Relaxed structures from a DFT study of C on Ge's site at the 30° Shockley partial in Ge (Fd-3m)

They can include metastable forms and reference structures, such as a clean host or a free molecule. Learned potentials proposed many of the starting structures, and made any amorphous part.

The defect in the dipole's cell (CGe575, charge +2), relaxed in r2SCAN:
576
Lattice="21.4749 -19.7064 0.976 20.3655 19.7064 -0.8394 0 0 16.0607" pbc="T T T"
Ge 12.512 9.424 -0.337
Ge 28.773 10.252 -0.285
Ge 17.221 6.147 -0.164
Ge 26.498 6.962 -0.193
Ge 19.521 9.423 -0.154
Ge 26.472 9.414 -0.203
Ge 14.851 10.236 -0.215
Ge 21.841 10.236 -0.152
Ge 14.878 12.707 -0.189
Ge 24.164 13.515 -0.15
Ge 21.95 2.863 -0.054
Ge 17.279 3.686 -0.094
Ge 24.257 3.687 -0.082
Ge 24.191 6.143 -0.14
Ge 19.543 6.961 -0.138
Ge 21.849 12.697 -0.12
Ge 17.213 13.528 -0.132
Ge 17.27 15.994 -0.051
Ge 24.202 15.975 -0.078
Ge 19.61 16.815 -0.028
Ge 19.749 -0.417 0.088
Ge 15.199 0.404 0.074
Ge 22.049 0.404 0.065
Ge 12.932 -0.431 0.154
Ge 12.97 -2.903 0.287
Ge 26.901 -2.857 0.269
Ge 29.336 -6.938 0.427
Ge 10.751 -6.311 0.457
Ge 31.67 -6.078 0.528
Ge 10.741 -3.902 0.457
Ge 31.68 -3.577 0.464
Ge 8.41 -7.022 0.579
Ge 6.139 -2.893 0.696
Ge 34.047 -2.803 0.872
Ge 6.203 -0.407 0.872
Ge 3.944 0.432 0.976
Ge 41.278 -0.417 1.107
Ge 38.988 0.422 1.171
Ge 4.227 2.89 1.209
Ge 34.269 -0.343 1.325
Ge 6.596 3.691 1.282
Ge 34.562 3.767 1.404
Ge 6.647 6.159 1.372
Ge 34.582 6.198 1.54
Ge 8.996 6.944 1.581
Ge 11.346 10.274 1.641
Ge 32.265 3.012 1.718
Ge 13.709 6.138 1.747
Ge 29.963 7.008 1.668
Ge 29.948 9.445 1.688
Ge 9.598 -0.656 1.792
Ge 11.431 2.811 1.755
Ge 13.753 3.671 1.834
Ge 27.757 3.702 1.837
Ge 27.673 6.156 1.8
Ge 16.038 6.96 1.828
Ge 16.025 9.426 1.807
Ge 18.353 10.242 1.85
Ge 25.313 10.228 1.813
Ge 25.311 12.68 1.839
Ge 18.461 2.863 1.938
Ge 25.45 2.872 1.914
Ge 20.775 3.682 1.941
Ge 20.711 6.142 1.88
Ge 23.026 6.956 1.868
Ge 23 9.414 1.853
Ge 18.369 12.708 1.881
Ge 20.695 13.521 1.896
Ge 30.101 -0.388 2.021
Ge 25.564 0.414 2.019
Ge 20.747 15.983 1.975
Ge 23.069 16.811 1.951
Ge 16.287 -0.422 2.134
Ge 23.261 -0.412 2.061
Ge 11.747 0.383 2.134
Ge 18.589 0.406 2.093
Ge 18.688 -16.812 2.165
Ge 21.033 -15.986 2.153
Ge 21.075 -3.687 2.211
Ge 16.423 -2.881 2.227
Ge 23.39 -2.869 2.215
Ge 21.132 -13.527 2.254
Ge 16.523 -12.694 2.307
Ge 23.46 -12.71 2.268
Ge 16.528 -10.243 2.336
Ge 23.481 -10.245 2.301
Ge 18.839 -9.422 2.298
Ge 25.811 -9.431 2.348
Ge 18.817 -6.965 2.284
Ge 25.803 -6.965 2.327
Ge 14.175 -6.175 2.345
Ge 21.131 -6.147 2.273
Ge 14.129 -3.717 2.291
Ge 28.092 -3.676 2.321
Ge 11.914 -9.503 2.434
Ge 28.132 -6.143 2.407
Ge 9.582 -3.014 2.431
Ge 30.412 -2.815 2.399
Ge 32.246 0.656 2.359
Ge 30.493 -10.274 2.512
Ge 11.891 -7.053 2.466
Ge 32.842 -6.944 2.571
Ge 7.254 -6.217 2.606
Ge 7.274 -3.777 2.651
Ge 35.187 -6.152 2.779
Ge 7.576 0.377 2.799
Ge 35.235 -3.681 2.867
Ge 37.604 -2.891 2.947
Ge 2.821 -0.421 2.973
Ge 0.532 0.419 3.037
Ge 37.888 -0.436 3.177
Ge 35.633 0.407 3.27
Ge 7.793 2.825 3.274
Ge 35.692 2.889 3.405
Ge 10.173 6.084 3.625
Ge 33.435 7.004 3.569
Ge 10.167 3.586 3.688
Ge 31.107 3.892 3.693
Ge 31.095 6.297 3.692
Ge 12.508 6.941 3.726
Ge 12.512 9.427 3.679
Ge 28.793 10.236 3.727
Ge 26.51 6.966 3.817
Ge 26.481 9.419 3.809
Ge 14.847 10.248 3.8
Ge 14.866 12.724 3.829
Ge 14.951 2.854 3.885
Ge 28.881 2.894 3.864
Ge 17.276 3.678 3.925
Ge 24.274 3.684 3.924
Ge 17.216 6.141 3.852
Ge 24.202 6.142 3.872
Ge 19.539 6.959 3.879
Ge 19.521 9.423 3.862
Ge 21.842 10.236 3.864
Ge 21.855 12.7 3.894
Ge 17.207 13.522 3.895
Ge 24.175 13.516 3.863
Ge 24.222 15.978 3.932
Ge 28.913 0.423 4.001
Ge 21.964 2.867 3.955
Ge 17.264 15.984 3.984
Ge 19.599 16.81 3.998
Ge 19.799 -0.411 4.09
Ge 26.648 -0.411 4.08
Ge 15.075 0.399 4.123
Ge 22.101 0.409 4.067
Ge 22.183 -16.812 4.163
Ge 17.622 -15.977 4.227
Ge 24.532 -15.986 4.189
Ge 17.598 -3.694 4.235
Ge 24.567 -3.691 4.248
Ge 19.903 -2.869 4.208
Ge 12.766 -0.458 4.231
Ge 17.67 -13.52 4.299
Ge 24.615 -13.523 4.28
Ge 19.984 -12.701 4.271
Ge 26.956 -12.714 4.344
Ge 19.997 -10.24 4.304
Ge 22.317 -9.425 4.306
Ge 15.349 -6.974 4.343
Ge 22.298 -6.964 4.291
Ge 17.655 -6.151 4.292
Ge 24.621 -6.152 4.318
Ge 12.973 -2.908 4.308
Ge 26.883 -2.86 4.288
Ge 13.074 -10.272 4.432
Ge 26.986 -10.242 4.37
Ge 15.372 -9.426 4.353
Ge 29.336 -6.945 4.441
Ge 29.326 -9.43 4.491
Ge 10.708 -6.192 4.474
Ge 31.674 -6.091 4.54
Ge 10.686 -3.724 4.485
Ge 31.689 -3.597 4.475
Ge 8.408 -7.023 4.594
Ge 6.182 -2.923 4.702
Ge 6.394 -0.455 4.819
Ge 34.076 -2.847 4.879
Ge 4.088 0.411 4.94
Ge 32.311 0.643 4.928
Ge 41.22 -0.424 5.174
Ge 4.228 2.881 5.21
Ge 34.449 -0.413 5.26
Ge 38.932 0.416 5.252
Ge 6.598 3.68 5.277
Ge 6.653 6.151 5.376
Ge 34.591 3.77 5.484
Ge 32.295 2.994 5.6
Ge 34.597 6.206 5.55
Ge 8.999 6.94 5.591
Ge 29.955 7.021 5.736
Ge 29.944 9.457 5.734
Ge 11.344 10.274 5.658
Ge 11.401 2.792 5.783
Ge 13.698 6.126 5.765
Ge 27.664 6.16 5.826
Ge 16.031 6.951 5.842
Ge 16.023 9.42 5.816
Ge 25.315 10.222 5.829
Ge 30.27 -0.365 5.93
Ge 13.736 3.652 5.852
Ge 27.714 3.705 5.87
Ge 20.716 6.142 5.893
Ge 23.031 6.953 5.88
Ge 23.002 9.411 5.867
Ge 18.353 10.237 5.867
Ge 18.373 12.703 5.899
Ge 25.308 12.674 5.86
Ge 20.7 13.519 5.909
Ge 18.473 2.866 5.951
Ge 25.422 2.871 5.95
Ge 20.79 3.683 5.956
Ge 20.755 15.981 5.988
Ge 23.08 16.812 5.958
Ge 16.327 -0.42 6.101
Ge 23.232 -0.414 6.111
Ge 18.62 0.409 6.076
Ge 25.525 0.413 6.086
Ge 18.739 -16.817 6.226
Ge 21.062 -15.983 6.199
Ge 21.071 -3.687 6.23
Ge 16.43 -2.878 6.234
Ge 23.383 -2.871 6.235
Ge 21.13 -13.522 6.275
Ge 16.534 -12.683 6.321
Ge 23.457 -12.702 6.288
Ge 23.484 -10.238 6.319
Ge 18.842 -9.418 6.316
Ge 18.816 -6.962 6.304
Ge 25.81 -6.956 6.342
Ge 21.129 -6.147 6.292
Ge 14.137 -3.716 6.313
Ge 28.108 -3.659 6.332
Ge 11.575 0.355 6.255
Ge 16.531 -10.233 6.352
Ge 11.902 -9.469 6.444
Ge 25.815 -9.424 6.366
Ge 11.89 -7.032 6.442
Ge 14.183 -6.172 6.357
Ge 28.142 -6.132 6.418
Ge 30.442 -2.8 6.401
Ge 30.492 -10.278 6.527
Ge 32.836 -6.945 6.593
Ge 7.249 -6.224 6.626
Ge 9.554 -3.013 6.58
Ge 7.253 -3.787 6.699
Ge 35.178 -6.15 6.811
Ge 35.218 -3.675 6.914
Ge 2.891 -0.419 6.935
Ge 7.393 0.412 6.92
Ge 37.579 -2.881 6.973
Ge 0.6 0.421 7.015
Ge 9.53 -0.656 7.25
Ge 37.736 -0.414 7.246
Ge 7.759 2.846 7.303
Ge 35.437 0.457 7.371
Ge 35.653 2.92 7.526
Ge 10.164 6.087 7.643
Ge 33.438 7.006 7.577
Ge 10.15 3.592 7.706
Ge 31.163 3.711 7.683
Ge 31.141 6.17 7.694
Ge 12.503 6.94 7.742
Ge 12.512 9.424 7.692
Ge 28.776 10.254 7.748
Ge 26.499 6.959 7.841
Ge 26.476 9.412 7.83
Ge 14.851 10.235 7.812
Ge 14.878 12.706 7.837
Ge 14.965 2.853 7.895
Ge 28.881 2.895 7.876
Ge 17.283 3.686 7.935
Ge 17.222 6.147 7.865
Ge 24.192 6.142 7.893
Ge 19.545 6.96 7.894
Ge 19.522 9.422 7.878
Ge 21.843 10.235 7.879
Ge 21.85 12.697 7.911
Ge 17.212 13.529 7.907
Ge 24.166 13.514 7.88
Ge 29.087 0.447 7.958
Ge 21.96 2.865 7.983
Ge 24.27 3.686 7.96
Ge 17.268 15.997 7.997
Ge 24.203 15.974 7.952
Ge 19.609 16.816 8.007
Ge 19.753 -0.413 8.12
Ge 26.776 -0.407 8.065
Ge 15.199 0.403 8.105
Ge 22.054 0.406 8.098
Ge 22.199 -16.813 8.201
Ge 24.546 -15.988 8.209
Ge 19.895 -2.871 8.226
Ge 12.933 -0.432 8.184
Ge 17.603 -15.978 8.256
Ge 17.661 -13.519 8.322
Ge 24.623 -13.525 8.29
Ge 19.979 -12.702 8.291
Ge 19.998 -10.241 8.32
Ge 22.318 -9.424 8.323
Ge 22.304 -6.961 8.306
Ge 17.645 -6.15 8.311
Ge 24.627 -6.147 8.333
Ge 17.59 -3.692 8.253
Ge 24.573 -3.684 8.261
Ge 12.971 -2.905 8.319
Ge 26.897 -2.861 8.3
Ge 26.964 -12.721 8.354
Ge 26.988 -10.247 8.384
Ge 15.366 -9.432 8.372
Ge 15.338 -6.979 8.364
Ge 13.057 -10.254 8.45
Ge 29.326 -9.429 8.505
Ge 29.332 -6.943 8.459
Ge 10.756 -6.321 8.498
Ge 10.744 -3.909 8.493
Ge 31.675 -3.584 8.498
Ge 8.411 -7.021 8.611
Ge 31.667 -6.084 8.559
Ge 6.14 -2.894 8.726
Ge 34.043 -2.804 8.924
Ge 6.204 -0.408 8.901
Ge 3.946 0.432 9.005
Ge 41.28 -0.417 9.15
Ge 38.99 0.425 9.216
Ge 4.228 2.89 9.236
Ge 6.598 3.69 9.309
Ge 34.274 -0.343 9.412
Ge 6.647 6.158 9.401
Ge 34.566 3.774 9.627
Ge 34.581 6.205 9.571
Ge 8.996 6.943 9.611
Ge 32.259 3.021 9.74
Ge 29.961 7.013 9.7
Ge 29.947 9.449 9.726
Ge 11.346 10.271 9.671
Ge 9.599 -0.658 9.82
Ge 11.432 2.81 9.782
Ge 13.709 6.138 9.776
Ge 27.674 6.154 9.838
Ge 16.026 9.426 9.835
Ge 25.313 10.227 9.845
Ge 13.754 3.671 9.861
Ge 27.765 3.7 9.917
Ge 20.712 6.14 9.911
Ge 16.038 6.959 9.857
Ge 23.027 6.955 9.9
Ge 23.001 9.413 9.884
Ge 18.353 10.243 9.881
Ge 18.369 12.709 9.916
Ge 25.312 12.68 9.87
Ge 20.696 13.522 9.926
Ge 18.461 2.864 9.969
Ge 25.458 2.871 9.972
Ge 20.777 3.681 9.974
Ge 20.748 15.983 10.008
Ge 23.071 16.81 9.981
Ge 23.265 -0.411 10.096
Ge 30.105 -0.388 10.06
Ge 18.588 0.406 10.124
Ge 25.57 0.413 10.056
Ge 21.034 -15.986 10.231
Ge 21.075 -3.686 10.244
Ge 23.39 -2.869 10.248
Ge 16.287 -0.422 10.166
Ge 11.746 0.383 10.164
Ge 18.69 -16.811 10.27
Ge 21.134 -13.526 10.289
Ge 16.525 -12.692 10.348
Ge 23.461 -12.709 10.3
Ge 23.481 -10.245 10.335
Ge 18.84 -9.421 10.33
Ge 18.818 -6.964 10.316
Ge 21.132 -6.146 10.305
Ge 14.129 -3.718 10.325
Ge 16.423 -2.881 10.26
Ge 16.53 -10.241 10.369
Ge 25.811 -9.431 10.38
Ge 25.802 -6.965 10.358
Ge 14.175 -6.175 10.382
Ge 28.131 -6.144 10.439
Ge 28.09 -3.676 10.352
Ge 30.41 -2.818 10.43
Ge 32.243 0.673 10.396
Ge 30.492 -10.276 10.542
Ge 11.915 -9.506 10.51
Ge 11.892 -7.055 10.522
Ge 9.583 -3.014 10.462
Ge 32.842 -6.948 10.602
Ge 7.255 -6.218 10.638
Ge 7.275 -3.778 10.682
Ge 35.191 -6.168 10.808
Ge 7.578 0.376 10.828
Ge 35.237 -3.702 10.897
Ge 37.584 -2.857 10.982
Ge 2.829 -0.423 11.005
Ge 0.543 0.422 11.073
Ge 37.859 -0.385 11.222
Ge 7.798 2.825 11.301
Ge 35.605 0.496 11.383
Ge 33.457 6.921 11.64
Ge 10.17 3.586 11.716
Ge 10.174 6.084 11.655
Ge 31.096 6.297 11.718
Ge 12.513 9.426 11.709
Ge 35.539 3.023 11.782
Ge 31.196 3.9 11.762
Ge 12.509 6.941 11.756
Ge 26.478 9.42 11.842
Ge 14.85 10.243 11.831
Ge 28.791 10.234 11.763
Ge 14.948 2.854 11.914
Ge 28.947 2.896 11.932
Ge 17.215 6.142 11.882
Ge 24.202 6.142 11.905
Ge 19.538 6.958 11.909
Ge 26.51 6.967 11.852
Ge 19.52 9.421 11.891
Ge 21.841 10.237 11.893
Ge 14.871 12.717 11.86
Ge 21.856 12.7 11.923
Ge 17.205 13.537 11.923
Ge 24.175 13.516 11.893
Ge 28.93 0.427 12.043
Ge 21.959 2.864 11.991
Ge 17.272 3.679 11.954
Ge 24.267 3.683 11.965
Ge 17.255 16.006 12.013
Ge 24.224 15.977 11.962
Ge 19.597 16.814 12.027
Ge 19.797 -0.414 12.121
Ge 26.66 -0.406 12.117
Ge 22.098 0.406 12.099
Ge 22.215 -16.812 12.209
Ge 24.554 -15.984 12.225
Ge 19.899 -2.873 12.24
Ge 15.074 0.4 12.153
Ge 17.549 -15.967 12.329
Ge 17.676 -13.52 12.339
Ge 24.621 -13.522 12.312
Ge 19.99 -12.7 12.303
Ge 19.995 -10.243 12.336
Ge 22.315 -9.425 12.339
Ge 22.298 -6.964 12.323
Ge 17.651 -6.159 12.325
Ge 17.596 -3.701 12.267
Ge 24.569 -3.689 12.28
Ge 12.972 -2.906 12.34
Ge 26.887 -2.856 12.321
Ge 12.765 -0.457 12.262
Ge 26.96 -12.713 12.374
Ge 26.987 -10.242 12.401
Ge 15.368 -9.44 12.388
Ge 15.346 -6.985 12.378
Ge 24.621 -6.15 12.35
Ge 13.092 -10.331 12.498
Ge 29.325 -9.431 12.522
Ge 29.334 -6.948 12.472
Ge 10.705 -6.185 12.514
Ge 10.684 -3.719 12.52
Ge 31.679 -3.609 12.504
Ge 8.407 -7.024 12.628
Ge 31.67 -6.1 12.571
Ge 6.183 -2.923 12.732
Ge 6.4 -0.456 12.849
Ge 34.065 -2.895 12.902
Ge 4.096 0.411 12.97
Ge 32.377 0.714 12.961
Ge 41.226 -0.421 13.205
Ge 4.249 2.88 13.241
Ge 34.434 -0.482 13.283
Ge 38.944 0.434 13.285
Ge 6.612 3.681 13.307
Ge 6.657 6.152 13.406
C 34.569 3.778 13.528
Ge 32.615 3.099 13.602
Ge 34.589 5.857 13.567
Ge 9.002 6.941 13.622
Ge 11.345 10.272 13.688
Ge 11.4 2.794 13.814
Ge 13.698 6.126 13.796
Ge 29.963 7.012 13.772
Ge 16.023 9.42 13.849
Ge 29.945 9.449 13.767
Ge 13.735 3.653 13.883
Ge 27.727 3.705 13.902
Ge 20.714 6.142 13.922
Ge 27.668 6.16 13.857
Ge 16.03 6.952 13.873
Ge 23.028 6.955 13.909
Ge 22.999 9.413 13.897
Ge 18.352 10.238 13.894
Ge 25.311 10.224 13.86
Ge 18.373 12.704 13.923
Ge 25.305 12.676 13.891
Ge 20.7 13.52 13.938
Ge 30.312 -0.31 13.965
Ge 18.465 2.865 13.98
Ge 25.43 2.868 13.982
Ge 20.779 3.682 13.985
Ge 20.757 15.982 14.015
Ge 23.081 16.811 13.987
Ge 16.325 -0.422 14.131
Ge 23.229 -0.419 14.141
Ge 18.616 0.408 14.106
Ge 25.522 0.411 14.116
Ge 21.085 -15.975 14.229
Ge 18.765 -16.801 14.259
Ge 21.141 -13.516 14.306
Ge 23.465 -12.696 14.318
Ge 23.489 -10.232 14.35
Ge 18.81 -9.462 14.347
Ge 18.799 -6.994 14.335
Ge 21.116 -6.164 14.323
Ge 14.135 -3.718 14.344
Ge 21.064 -3.7 14.261
Ge 16.428 -2.88 14.265
Ge 23.377 -2.878 14.266
Ge 11.574 0.357 14.286
Ge 16.476 -12.78 14.351
Ge 16.488 -10.302 14.383
Ge 25.82 -9.416 14.396
Ge 25.818 -6.946 14.372
Ge 14.181 -6.174 14.387
Ge 28.153 -6.116 14.449
Ge 28.126 -3.637 14.361
Ge 30.464 -2.764 14.429
Ge 11.904 -9.482 14.476
Ge 11.891 -7.041 14.473
Ge 30.494 -10.278 14.557
Ge 32.837 -6.947 14.624
Ge 9.55 -3.004 14.61
Ge 7.246 -6.223 14.658
Ge 7.252 -3.785 14.731
Ge 35.182 -6.162 14.841
Ge 35.221 -3.693 14.938
Ge 37.566 -2.854 15.002
Ge 2.898 -0.421 14.964
Ge 0.61 0.422 15.042
Ge 7.391 0.415 14.952
Ge 35.498 3.031 15.214
Ge 9.529 -0.65 15.283
Ge 37.706 -0.372 15.264
Ge 35.392 0.514 15.323
Ge 7.761 2.848 15.337
Ge 33.464 6.916 15.564
Ge 10.152 3.593 15.739
Ge 31.261 3.701 15.67
Ge 10.165 6.087 15.675
Ge 31.15 6.155 15.73
Ge 12.503 6.94 15.773
Ge 14.962 2.854 15.927
Ge 28.943 2.9 15.872
Ge 29.088 0.453 15.984
Ge 26.777 -0.403 16.092
Ge 22.228 -16.812 16.219
Ge 17.532 -15.972 16.221
Ge 24.566 -15.986 16.233
Ge 17.664 -13.524 16.345
Ge 24.628 -13.523 16.32
Ge 19.98 -12.703 16.318
Ge 19.995 -10.245 16.349
Ge 22.303 -6.963 16.335
Ge 17.64 -6.159 16.339
Ge 17.587 -3.698 16.282
Ge 24.577 -3.683 16.29
Ge 19.891 -2.875 16.255
Ge 26.968 -12.718 16.384
Ge 13.072 -10.317 16.448
Ge 26.992 -10.243 16.414
Ge 15.361 -9.447 16.397
Ge 22.316 -9.424 16.351
Ge 15.334 -6.991 16.39
Ge 24.627 -6.145 16.362
Ge 29.328 -9.426 16.535
